Relaxed crystal structures

CrMn3P4 (Pm), relaxed in PBE:
{"group": "Pm", "cell": {"a": 5.251, "b": 3.124, "c": 5.909, "beta": 90.14}, "sites": [["Cr", "1a", 0.005, 0, 0.197], ["Mn", "1b", 0.4959, 0.5, 0.6985], ["Mn", "1b", 0.9961, 0.5, 0.8046], ["Mn", "1a", 0.5036, 0, 0.3059], ["P", "1a", 0.1874, 0, 0.5701], ["P", "1b", 0.3135, 0.5, 0.0679], ["P", "1b", 0.8095, 0.5, 0.4352], ["P", "1a", 0.6883, 0, 0.932]]}

MnFe2P2 (I4/mmm), relaxed in PBE:
{"group": "I4/mmm", "cell": {"a": 3.738, "c": 8.835}, "sites": [["Mn", "2a", 0, 0, 0], ["Fe", "4d", 0, 0.5, 0.25], ["P", "4e", 0, 0, 0.3765]]}
